Relaxed structures: InFeB2O6

A uniaxial stress strained InFeB2O6 along [11-20]. Positive strain is tensile. The atoms and the rest of the lattice relaxed, so that the only stress is the imposed one.

InFeB2O6 (R-3), -2% uniaxial strain along [11-20], spin-polarized, not the ground state, relaxed in HSE06:
{"group": "P-1", "cell": {"a": 4.633, "b": 4.727, "c": 5.73, "alpha": 65.67, "beta": 66.28, "gamma": 60.65}, "sites": [["B", "2i", 0.2547, 0.2545, 0.2366], ["Fe", "1a", 0, 0, 0], ["In", "1h", 0.5, 0.5, 0.5], ["O", "2i", 0.0286, 0.4494, 0.76], ["O", "2i", 0.2367, 0.9718, 0.2395], ["O", "2i", 0.4433, 0.7629, 0.7604]]}

InFeB2O6 (R-3), -2% uniaxial strain along [11-20], spin-polarized, not the ground state, relaxed in PBEsol:
{"group": "P-1", "cell": {"a": 4.651, "b": 4.745, "c": 5.703, "alpha": 91.06, "beta": 113.92, "gamma": 119.34}, "sites": [["B", "2i", 0.4911, 0.7457, 0.2371], ["Fe", "1a", 0, 0, 0], ["In", "1g", 0, 0.5, 0.5], ["O", "2i", 0.2064, 0.7642, 0.2399], ["O", "2i", 0.2072, 0.972, 0.7601], ["O", "2i", 0.4767, 0.4484, 0.2402]]}

InFeB2O6 (R-3), -2% uniaxial strain along [11-20], spin-polarized, not the ground state, relaxed in r2SCAN:
{"group": "P-1", "cell": {"a": 4.645, "b": 4.738, "c": 5.721, "alpha": 65.55, "beta": 66.2, "gamma": 60.65}, "sites": [["B", "2i", 0.2547, 0.2543, 0.2371], ["Fe", "1a", 0, 0, 0], ["In", "1h", 0.5, 0.5, 0.5], ["O", "2i", 0.0282, 0.4494, 0.7597], ["O", "2i", 0.2362, 0.972, 0.2399], ["O", "2i", 0.443, 0.7633, 0.7601]]}

InFeB2O6 (R-3), -1% uniaxial strain along [11-20], spin-polarized, not the ground state, relaxed in HSE06:
{"group": "P-1", "cell": {"a": 4.681, "b": 4.727, "c": 5.719, "alpha": 65.61, "beta": 65.91, "gamma": 60.32}, "sites": [["B", "2i", 0.2545, 0.2544, 0.2368], ["Fe", "1a", 0, 0, 0], ["In", "1h", 0.5, 0.5, 0.5], ["O", "2i", 0.0286, 0.4488, 0.7599], ["O", "2i", 0.2367, 0.9717, 0.2397], ["O", "2i", 0.4458, 0.763, 0.7602]]}

InFeB2O6 (R-3), -1% uniaxial strain along [11-20], spin-polarized, not the ground state, relaxed in PBEsol:
{"group": "P-1", "cell": {"a": 4.699, "b": 4.746, "c": 5.692, "alpha": 65.37, "beta": 65.69, "gamma": 60.33}, "sites": [["B", "2i", 0.2543, 0.2542, 0.2373], ["Fe", "1a", 0, 0, 0], ["In", "1h", 0.5, 0.5, 0.5], ["O", "2i", 0.0283, 0.4479, 0.7598], ["O", "2i", 0.2352, 0.9719, 0.2401], ["O", "2i", 0.4448, 0.7644, 0.76]]}

InFeB2O6 (R-3), -1% uniaxial strain along [11-20], spin-polarized, not the ground state, relaxed in r2SCAN:
{"group": "P-1", "cell": {"a": 4.692, "b": 4.739, "c": 5.71, "alpha": 90.52, "beta": 114.19, "gamma": 119.68}, "sites": [["B", "2i", 0.4914, 0.7458, 0.2373], ["Fe", "1a", 0, 0, 0], ["In", "1g", 0, 0.5, 0.5], ["O", "2i", 0.208, 0.9719, 0.7599], ["O", "2i", 0.2093, 0.7635, 0.2401], ["O", "2i", 0.4772, 0.4488, 0.2402]]}

InFeB2O6 (R-3), +1% uniaxial strain along [11-20], spin-polarized, not the ground state, relaxed in HSE06:
{"group": "P-1", "cell": {"a": 4.729, "b": 4.729, "c": 5.697, "alpha": 90.44, "beta": 114.5, "gamma": 119.35}, "sites": [["B", "2i", 0.4915, 0.7458, 0.2371], ["Fe", "1a", 0, 0, 0], ["In", "1g", 0, 0.5, 0.5], ["O", "2i", 0.2104, 0.9738, 0.7599], ["O", "2i", 0.2116, 0.764, 0.2398], ["O", "2i", 0.4774, 0.4487, 0.2402]]}

InFeB2O6 (R-3), +1% uniaxial strain along [11-20], spin-polarized, not the ground state, relaxed in PBEsol:
{"group": "P-1", "cell": {"a": 4.747, "b": 4.747, "c": 5.666, "alpha": 90.45, "beta": 114.72, "gamma": 119.35}, "sites": [["B", "2i", 0.4919, 0.746, 0.2377], ["Fe", "1a", 0, 0, 0], ["In", "1g", 0, 0.5, 0.5], ["O", "2i", 0.2093, 0.9741, 0.7597], ["O", "2i", 0.212, 0.7653, 0.2401], ["O", "2i", 0.4762, 0.4477, 0.2404]]}

InFeB2O6 (R-3), +1% uniaxial strain along [11-20], spin-polarized, not the ground state, relaxed in r2SCAN:
{"group": "P-1", "cell": {"a": 4.741, "b": 4.741, "c": 5.686, "alpha": 90.45, "beta": 114.59, "gamma": 119.35}, "sites": [["B", "2i", 0.4918, 0.7459, 0.2376], ["Fe", "1a", 0, 0, 0], ["In", "1g", 0, 0.5, 0.5], ["O", "2i", 0.2102, 0.974, 0.7596], ["O", "2i", 0.212, 0.7644, 0.2401], ["O", "2i", 0.4771, 0.4486, 0.2404]]}

InFeB2O6 (R-3), +2% uniaxial strain along [11-20], spin-polarized, not the ground state, relaxed in HSE06:
{"group": "P-1", "cell": {"a": 4.731, "b": 4.731, "c": 5.685, "alpha": 90.86, "beta": 114.55, "gamma": 118.71}, "sites": [["B", "2i", 0.4919, 0.7461, 0.2373], ["Fe", "1a", 0, 0, 0], ["In", "1g", 0, 0.5, 0.5], ["O", "2i", 0.212, 0.7649, 0.2395], ["O", "2i", 0.2123, 0.9758, 0.7598], ["O", "2i", 0.4783, 0.4494, 0.2405]]}

InFeB2O6 (R-3), +2% uniaxial strain along [11-20], spin-polarized, not the ground state, relaxed in PBEsol:
{"group": "P-1", "cell": {"a": 4.749, "b": 4.749, "c": 5.652, "alpha": 90.9, "beta": 114.75, "gamma": 118.71}, "sites": [["B", "2i", 0.4921, 0.7462, 0.2379], ["Fe", "1a", 0, 0, 0], ["In", "1g", 0, 0.5, 0.5], ["O", "2i", 0.2114, 0.9762, 0.7595], ["O", "2i", 0.2123, 0.7661, 0.24], ["O", "2i", 0.477, 0.4483, 0.2406]]}

InFeB2O6 (R-3), +2% uniaxial strain along [11-20], spin-polarized, not the ground state, relaxed in r2SCAN:
{"group": "P-1", "cell": {"a": 4.742, "b": 4.742, "c": 5.672, "alpha": 90.88, "beta": 114.63, "gamma": 118.71}, "sites": [["B", "2i", 0.4921, 0.7462, 0.2378], ["Fe", "1a", 0, 0, 0], ["In", "1g", 0, 0.5, 0.5], ["O", "2i", 0.2122, 0.9761, 0.7595], ["O", "2i", 0.2123, 0.7652, 0.24], ["O", "2i", 0.4779, 0.4492, 0.2407]]}

InFeB2O6 (R-3), +2% uniaxial strain along [11-20], other dimensions held, spin-polarized, not the ground state, relaxed in HSE06:
{"group": "P-1", "cell": {"a": 4.752, "b": 4.752, "c": 5.71, "alpha": 65.67, "beta": 65.67, "gamma": 60.99}, "sites": [["B", "2i", 0.2536, 0.2549, 0.2372], ["Fe", "1a", 0, 0, 0], ["In", "1h", 0.5, 0.5, 0.5], ["O", "2i", 0.0248, 0.4518, 0.7599], ["O", "2i", 0.2353, 0.9733, 0.2396], ["O", "2i", 0.4501, 0.7621, 0.7598]]}

InFeB2O6 (R-3), +2% uniaxial strain along [11-20], other dimensions held, spin-polarized, not the ground state, relaxed in PBEsol:
{"group": "P-1", "cell": {"a": 4.77, "b": 4.77, "c": 5.681, "alpha": 65.44, "beta": 65.44, "gamma": 60.99}, "sites": [["B", "2i", 0.2534, 0.2547, 0.2378], ["Fe", "1a", 0, 0, 0], ["In", "1h", 0.5, 0.5, 0.5], ["O", "2i", 0.0245, 0.451, 0.7597], ["O", "2i", 0.234, 0.9732, 0.24], ["O", "2i", 0.4491, 0.7634, 0.7597]]}

InFeB2O6 (R-3), +2% uniaxial strain along [11-20], other dimensions held, spin-polarized, not the ground state, relaxed in r2SCAN:
{"group": "P-1", "cell": {"a": 4.763, "b": 4.763, "c": 5.7, "alpha": 65.56, "beta": 65.56, "gamma": 60.99}, "sites": [["B", "2i", 0.2535, 0.2546, 0.2377], ["Fe", "1a", 0, 0, 0], ["In", "1h", 0.5, 0.5, 0.5], ["O", "2i", 0.0245, 0.452, 0.7597], ["O", "2i", 0.235, 0.9732, 0.24], ["O", "2i", 0.4499, 0.7626, 0.7596]]}
